Relaxed point defects in CuAlHg2Te4 (I-42m)

Each is one defect in a periodic cell, named by the atoms that it adds and removes. Nearby atoms may have rearranged, and its site needn't be the most stable one. Unless it was free, the lattice is the bulk crystal's, which may come from another functional.

Hg in place of one Cu atom (Al16Cu15Hg33Te64, charge +1), relaxed in r2SCAN+rVV10:
128
Lattice="12.4605 12.4605 0 -12.4605 12.4605 0 0 12.4605 12.6283" pbc="T T T"
Hg 0.004 0.044 0.001
Al -3.152 3.205 0.02
Cu -6.228 6.285 0.012
Cu 0.001 6.31 0
Al -9.297 9.348 0.008
Al -3.113 9.395 0.004
Cu -6.208 12.514 0.001
Cu -0.001 12.516 0.001
Cu 6.207 12.516 0
Al 3.11 15.619 0.005
Cu -0.002 18.726 0
Te -1.499 4.735 1.389
Te -4.653 7.775 1.406
Te 1.579 7.781 1.409
Te -7.702 10.933 1.383
Te -1.489 10.942 1.399
Te 4.732 10.939 1.402
Te -4.643 14.002 1.407
Te 1.573 14 1.407
Te 7.78 14.019 1.392
Te -7.704 17.188 1.407
Te -1.492 17.161 1.401
Te 4.736 17.171 1.399
Te -4.678 20.207 1.419
Te 1.591 20.211 1.386
Te -10.748 14.122 1.56
Te -1.623 23.26 1.565
Hg -6.223 15.507 3.147
Hg -0.01 9.284 3.152
Hg -3.099 12.389 3.164
Hg 3.117 12.397 3.162
Hg 9.265 12.482 3.206
Hg -0.004 15.503 3.155
Hg 6.207 15.525 3.166
Hg 12.376 15.578 3.189
Hg -9.338 18.633 3.159
Hg -3.11 18.605 3.161
Hg 3.132 18.613 3.174
Hg 9.341 18.64 3.173
Hg 0.089 21.64 3.221
Hg -6.253 21.737 3.152
Hg 6.234 21.731 3.163
Hg 3.213 24.764 3.232
Te -1.618 7.826 4.915
Te -4.693 10.894 4.906
Te 1.544 10.883 4.909
Te 4.608 14.048 4.916
Te -7.842 14.065 4.921
Te -1.625 14.058 4.918
Te -10.915 17.124 4.907
Te -4.69 17.111 4.916
Te 1.535 17.118 4.909
Te 7.772 17.117 4.912
Te -7.857 20.284 4.922
Te -1.636 20.268 4.925
Te 4.604 20.289 4.917
Te -4.704 23.336 4.914
Te 1.537 23.343 4.932
Te -1.629 26.519 4.931
Al 0.002 6.271 6.308
Cu -3.121 9.396 6.3
Cu 3.116 9.4 6.32
Al -6.231 12.508 6.315
Al 0.007 12.507 6.297
Al 6.23 12.5 6.314
Cu -9.351 15.628 6.309
Cu -3.111 15.629 6.321
Cu 3.121 15.634 6.302
Cu 9.34 15.634 6.326
Al -6.231 18.733 6.313
Al -0.002 18.733 6.318
Al 6.229 18.737 6.313
Cu -3.118 21.859 6.31
Cu 3.119 21.856 6.328
Al -0.008 24.966 6.331
Te -1.541 10.887 7.696
Te -4.619 14.065 7.709
Te 1.63 14.059 7.697
Te -7.772 17.112 7.712
Te -1.546 17.127 7.722
Te 4.688 17.118 7.717
Te -10.826 20.266 7.702
Te -4.605 20.283 7.707
Te 1.616 20.285 7.715
Te 7.855 20.288 7.71
Te -7.758 23.338 7.715
Te -1.546 23.343 7.719
Te 4.69 23.355 7.721
Te -4.609 26.509 7.712
Te 1.623 26.515 7.71
Te -1.534 29.578 7.719
Hg 0.086 15.582 9.436
Hg 9.249 24.769 9.401
Hg -9.268 24.942 9.426
Hg -0.097 34.096 9.4
Hg -3.123 18.635 9.472
Hg 3.119 18.641 9.456
Hg -6.21 21.736 9.475
Hg 0.009 21.746 9.476
Hg 6.225 21.73 9.462
Hg -3.119 24.857 9.467
Hg 3.099 24.852 9.466
Hg -6.21 27.983 9.46
Hg 0.002 27.96 9.472
Hg 6.223 27.971 9.479
Hg -3.136 31.07 9.453
Hg 3.106 31.064 9.469
Te -1.707 14.124 11.071
Te -10.84 23.256 11.061
Te -4.757 17.188 11.223
Te 1.499 17.195 11.24
Te -7.783 20.206 11.209
Te -1.578 20.241 11.22
Te 4.653 20.236 11.222
Te -4.734 23.399 11.226
Te 1.487 23.404 11.23
Te 7.7 23.394 11.244
Te -7.78 26.479 11.238
Te -1.574 26.459 11.222
Te 4.643 26.465 11.221
Te -4.741 29.63 11.229
Te 1.487 29.62 11.227
Te -1.594 32.67 11.241
Al 3.153 15.666 12.609
Cu 6.226 18.746 12.617
Al 9.296 21.81 12.62
Al 3.112 21.856 12.624
Al -3.113 28.079 12.622

Al in place of one Hg atom (Al17Cu16Hg31Te64, charge +1), relaxed in r2SCAN+rVV10:
128
Lattice="12.4605 12.4605 0 -12.4605 12.4605 0 0 12.4605 12.6283" pbc="T T T"
Al -3.096 3.12 0.014
Al 3.095 3.19 0.012
Cu 0.003 6.248 0.049
Al -3.105 9.393 -0.001
Cu 0.003 0.08 0.054
Te -4.657 7.777 1.406
Te 1.574 7.787 1.411
Te 4.739 10.943 1.393
Te -7.715 10.956 1.395
Te -1.49 10.951 1.397
Te -4.641 14.001 1.392
Te 1.57 14.003 1.4
Te 7.773 14.018 1.409
Te -7.694 17.154 1.391
Te -1.481 17.181 1.388
Te 4.733 17.184 1.388
Te -4.647 20.238 1.4
Te 1.59 20.236 1.403
Te -1.48 23.388 1.398
Te -1.453 4.653 1.525
Te -10.947 14.092 1.553
Hg 9.286 12.349 3.094
Hg 3.123 12.4 3.145
Hg -3.097 18.624 3.147
Hg -9.258 18.674 3.108
Hg -6.235 21.741 3.144
Al 0 3.118 3.155
Hg 0.01 9.324 3.152
Hg -3.102 12.405 3.17
Hg -6.192 15.496 3.158
Hg -0.006 15.514 3.155
Hg 6.175 15.532 3.162
Hg 3.126 18.619 3.173
Hg 9.31 18.695 3.214
Hg -0.028 21.69 3.151
Hg 6.221 21.744 3.172
Hg 3.166 24.797 3.216
Te -10.975 17.086 4.783
Te -1.526 26.571 4.761
Te -1.606 7.855 4.917
Te -4.689 10.901 4.909
Te 1.553 10.901 4.915
Te -7.835 14.063 4.909
Te -1.626 14.066 4.922
Te 4.601 14.056 4.922
Te -4.682 17.124 4.911
Te 1.542 17.119 4.918
Te 7.765 17.108 4.911
Te -7.856 20.294 4.923
Te -1.635 20.281 4.931
Te 4.613 20.283 4.923
Te 1.528 23.324 4.91
Te -4.681 23.354 4.918
Cu -3.119 9.407 6.315
Cu 3.11 9.398 6.324
Al -6.22 12.519 6.327
Al 0.001 12.514 6.318
Al 6.237 12.521 6.32
Cu -9.376 15.614 6.26
Cu -3.11 15.628 6.324
Cu 3.115 15.626 6.321
Cu 9.39 15.605 6.254
Al -6.232 18.727 6.319
Al 0.007 18.742 6.322
Al 6.233 18.729 6.327
Al 12.426 18.717 6.309
Cu -3.109 21.853 6.33
Cu 3.129 21.851 6.317
Al 0.04 24.987 6.302
Te -1.541 10.898 7.723
Te -4.596 14.067 7.73
Te 1.632 14.058 7.718
Te -7.8 17.108 7.693
Te -1.535 17.122 7.727
Te 4.682 17.12 7.735
Te -10.841 20.256 7.694
Te -4.608 20.284 7.717
Te 1.633 20.294 7.716
Te 7.856 20.295 7.707
Te -7.761 23.351 7.723
Te -1.527 23.382 7.703
Te 4.699 23.355 7.716
Te -4.58 26.529 7.692
Te 1.634 26.53 7.715
Te -1.552 29.564 7.716
Hg 0.016 15.516 9.462
Hg -3.116 18.624 9.467
Hg 3.117 18.647 9.481
Hg -6.217 21.74 9.475
Hg 0.014 21.729 9.478
Hg 6.244 21.749 9.47
Hg -9.356 24.847 9.466
Hg 3.127 24.848 9.467
Hg -3.127 24.856 9.474
Hg 9.335 24.852 9.479
Hg -6.208 27.981 9.471
Hg 0.009 27.974 9.483
Hg 6.233 27.982 9.471
Hg -3.134 31.101 9.461
Hg 3.113 31.076 9.475
Hg 0.009 34.215 9.466
Te -1.552 14.001 11.226
Te 1.487 17.182 11.23
Te -7.8 20.238 11.22
Te -1.565 20.214 11.248
Te 4.666 20.244 11.223
Te -4.741 23.402 11.234
Te 1.491 23.412 11.217
Te 7.719 23.405 11.231
Te -7.833 26.483 11.237
Te -1.574 26.464 11.215
Te 4.655 26.475 11.214
Te -4.733 29.636 11.224
Te 1.487 29.639 11.225
Te -1.567 32.696 11.208
Te -4.702 17.165 11.255
Te -10.977 23.428 11.253
Cu -6.226 18.732 12.625
Cu 6.244 18.745 12.62
Al -9.343 21.862 12.624
Al 3.112 21.857 12.616
Al 9.351 21.853 12.614
Cu -6.231 24.987 12.621
Cu 0.001 24.969 12.62
Cu 6.219 24.971 12.617
Al -3.106 28.088 12.621
Al 3.109 28.084 12.624
Cu 0.007 31.211 12.625

Cu in place of one Hg atom (Al16Cu17Hg31Te64, charge -1), relaxed in r2SCAN+rVV10:
128
Lattice="12.4605 12.4605 0 -12.4605 12.4605 0 0 12.4605 12.6283" pbc="T T T"
Cu -6.229 6.276 0.004
Al -9.342 9.4 0.01
Al 3.106 9.384 0.008
Al 9.349 9.398 0.01
Cu -6.238 12.516 0.007
Cu -0.002 12.503 0
Cu 6.232 12.515 -0.001
Al -3.112 15.619 0.002
Cu 0 18.753 -0.001
Cu 0.028 0.107 0.06
Al 3.064 3.131 0.065
Al -3.083 3.173 0.05
Cu -0.036 6.223 0.054
Te -4.65 7.768 1.414
Te 1.586 7.752 1.413
Te -1.49 10.932 1.399
Te 4.736 10.943 1.394
Te -7.741 10.963 1.418
Te -4.661 14.019 1.417
Te 1.575 14.003 1.406
Te 7.818 13.986 1.408
Te -7.744 17.184 1.398
Te -1.49 17.178 1.398
Te 4.74 17.162 1.403
Te -4.659 20.232 1.405
Te 1.567 20.25 1.417
Te -1.51 23.428 1.405
Te -1.378 4.574 1.503
Te -11.046 14.167 1.545
Hg -3.025 6.114 3.088
Hg -3.111 12.392 3.147
Hg 3.126 18.635 3.148
Hg 6.217 21.747 3.146
Hg 3.007 24.936 3.069
Hg -0.014 9.236 3.153
Hg 3.135 12.398 3.166
Hg -6.29 15.522 3.155
Hg -0.006 15.516 3.155
Hg 6.269 15.51 3.158
Cu 12.443 15.584 3.156
Hg -9.394 18.536 3.226
Hg -3.109 18.634 3.167
Hg -6.243 21.741 3.166
Hg -0.004 21.802 3.157
Hg -3.029 24.952 3.241
Te -11.056 16.995 4.799
Te -1.457 26.655 4.771
Te -1.631 7.807 4.915
Te -4.687 10.891 4.91
Te 1.535 10.886 4.898
Te -7.872 14.036 4.903
Te -1.621 14.056 4.914
Te 4.614 14.067 4.908
Te -4.694 17.115 4.905
Te 1.544 17.125 4.906
Te 7.796 17.135 4.894
Te -7.862 20.271 4.905
Te -1.611 20.297 4.904
Te 4.607 20.287 4.919
Te -4.683 23.371 4.887
Te 1.564 23.366 4.909
Cu -9.398 15.646 6.248
Cu 9.403 15.585 6.238
Al 0.025 6.238 6.265
Cu -3.112 9.384 6.315
Cu 3.123 9.392 6.306
Al -6.232 12.516 6.307
Al 0.002 12.502 6.314
Al 6.236 12.51 6.307
Cu -3.111 15.626 6.315
Cu 3.114 15.62 6.317
Al -6.23 18.737 6.313
Al 0.002 18.743 6.312
Al 6.236 18.725 6.305
Cu -3.117 21.864 6.3
Cu 3.119 21.857 6.321
Al -0.013 25.012 6.251
Te -1.539 10.886 7.724
Te -4.608 14.064 7.715
Te 1.62 14.056 7.716
Te -7.792 17.11 7.689
Te -1.534 17.125 7.722
Te 4.696 17.113 7.723
Te -10.836 20.276 7.689
Te -4.601 20.292 7.707
Te 1.622 20.29 7.72
Te 7.856 20.277 7.717
Te -7.772 23.362 7.72
Te -1.531 23.373 7.685
Te 4.694 23.36 7.727
Te -4.587 26.531 7.679
Te 1.627 26.519 7.7
Te -1.545 29.576 7.695
Hg -3.125 24.857 9.447
Hg 0.003 27.974 9.449
Hg 0.016 15.517 9.49
Hg -3.126 18.63 9.478
Hg 3.097 18.603 9.475
Hg -6.223 21.748 9.473
Hg -0.026 21.745 9.465
Hg 6.242 21.74 9.473
Hg -9.348 24.858 9.49
Hg 3.087 24.864 9.464
Hg 9.349 24.872 9.476
Hg -6.218 27.933 9.472
Hg 6.237 28.002 9.47
Hg -3.103 31.07 9.47
Hg 3.108 31.089 9.459
Hg 0.047 34.211 9.475
Te -1.572 14.007 11.234
Te 1.491 17.172 11.249
Te -7.807 20.238 11.226
Te -1.569 20.221 11.245
Te 4.649 20.234 11.219
Te -4.737 23.416 11.229
Te 1.488 23.397 11.227
Te 7.725 23.403 11.227
Te -1.573 26.467 11.217
Te 4.654 26.472 11.214
Te -4.739 29.624 11.226
Te 1.487 29.635 11.226
Te -1.571 32.711 11.216
Te -4.721 17.169 11.253
Te -10.974 23.429 11.264
Te -7.826 26.478 11.252
Cu 6.226 18.73 12.625
Al -3.123 21.849 12.626
Al 3.111 28.084 12.625

One Cu vacancy (Al16Cu15Hg32Te64, charge -1), relaxed in r2SCAN+rVV10:
127
Lattice="12.4605 12.4605 0 -12.4605 12.4605 0 0 12.4605 12.6283" pbc="T T T"
Cu -6.247 6.279 0.004
Cu 0.001 6.261 -0.001
Al 3.12 9.386 0.004
Al 9.351 9.384 0.023
Cu 6.247 12.508 0.007
Al -9.324 15.632 0.044
Al -3.111 15.619 0.007
Cu 0.003 18.755 -0.001
Te -10.906 13.97 1.283
Te -1.438 23.442 1.253
Te -1.488 4.69 1.389
Te -4.66 7.772 1.414
Te 1.571 7.773 1.41
Te -7.736 10.943 1.395
Te -1.494 10.934 1.401
Te 4.742 10.94 1.405
Te -4.662 14.002 1.407
Te 1.57 14 1.408
Te 7.823 13.998 1.407
Te -7.694 17.198 1.413
Te -1.485 17.174 1.403
Te 4.733 17.163 1.409
Te -4.66 20.227 1.41
Te 1.562 20.251 1.414
Hg -9.398 12.46 3.094
Hg 3.094 18.634 3.148
Hg 9.382 18.609 3.147
Hg -0.102 21.806 3.081
Hg -3.034 24.765 3.081
Hg 0.056 27.901 3.091
Hg -0.001 9.281 3.166
Hg -3.104 12.404 3.161
Hg 3.121 12.385 3.165
Hg -6.251 15.509 3.17
Hg -0.015 15.506 3.166
Hg 6.232 15.478 3.15
Hg -9.337 18.617 3.171
Hg -3.106 18.638 3.165
Hg -6.227 21.735 3.169
Hg 6.209 21.762 3.151
Te -1.627 7.827 4.922
Te -4.677 10.881 4.919
Te 1.534 10.895 4.926
Te -7.861 14.036 4.912
Te -1.617 14.047 4.931
Te 4.598 14.055 4.923
Te -10.937 17.109 4.897
Te -4.683 17.119 4.913
Te 1.547 17.106 4.922
Te 7.77 17.116 4.899
Te -7.857 20.29 4.926
Te -1.61 20.296 4.902
Te 4.608 20.276 4.908
Te 1.532 23.348 4.86
Te -4.682 23.371 4.89
Te -1.619 26.499 4.862
Al -0.002 6.274 6.317
Cu -3.098 9.395 6.349
Cu 3.116 9.4 6.328
Al -6.23 12.498 6.317
Al 6.23 12.51 6.315
Cu -9.352 15.618 6.303
Cu -3.112 15.62 6.323
Cu 3.103 15.597 6.347
Cu 9.356 15.597 6.279
Al -6.23 18.735 6.313
Al 0.001 18.735 6.312
Al 6.23 18.727 6.315
Cu -3.118 21.86 6.296
Cu 3.098 21.854 6.28
Al 0.001 24.963 6.274
Al -0.002 12.503 6.357
Te -4.599 14.042 7.721
Te -7.778 17.118 7.71
Te -1.526 17.108 7.73
Te 4.689 17.115 7.729
Te -10.85 20.298 7.724
Te -4.603 20.292 7.701
Te 1.628 20.288 7.706
Te 7.851 20.279 7.723
Te 4.673 23.34 7.709
Te -7.781 23.371 7.737
Te -1.538 23.354 7.702
Te -4.597 26.518 7.705
Te 1.615 26.509 7.699
Te -1.55 29.565 7.704
Te -1.534 10.885 7.767
Te 1.617 14.043 7.765
Hg -0.064 15.441 9.537
Hg -3.124 18.618 9.453
Hg 3.079 18.607 9.479
Hg -6.236 21.736 9.46
Hg -0.002 21.743 9.462
Hg -12.358 21.805 9.548
Hg 6.251 21.766 9.479
Hg -9.43 24.762 9.546
Hg -3.124 24.843 9.463
Hg 3.104 24.864 9.467
Hg 9.398 24.924 9.534
Hg -6.234 27.938 9.478
Hg 0.014 27.972 9.465
Hg 6.248 27.975 9.458
Hg -3.098 31.091 9.477
Hg 3.106 31.092 9.459
Te 1.488 17.147 11.238
Te -4.762 17.196 11.214
Te -7.809 20.23 11.216
Te -1.575 20.234 11.217
Te 4.655 20.233 11.212
Te -4.742 23.397 11.225
Te 1.494 23.395 11.226
Te 7.737 23.404 11.233
Te -7.826 26.457 11.221
Te -1.575 26.465 11.217
Te 4.66 26.466 11.22
Te -4.731 29.619 11.218
Te 1.49 29.631 11.227
Te -1.564 32.708 11.213
Te -1.556 13.972 11.347
Te -11.024 23.443 11.375
Al -3.137 15.632 12.588
Cu 6.245 18.738 12.617
Al -9.354 21.848 12.606
Al -3.121 21.845 12.625
Cu -6.249 24.967 12.62
Cu -0.003 24.961 12.625
Al 3.113 28.078 12.626
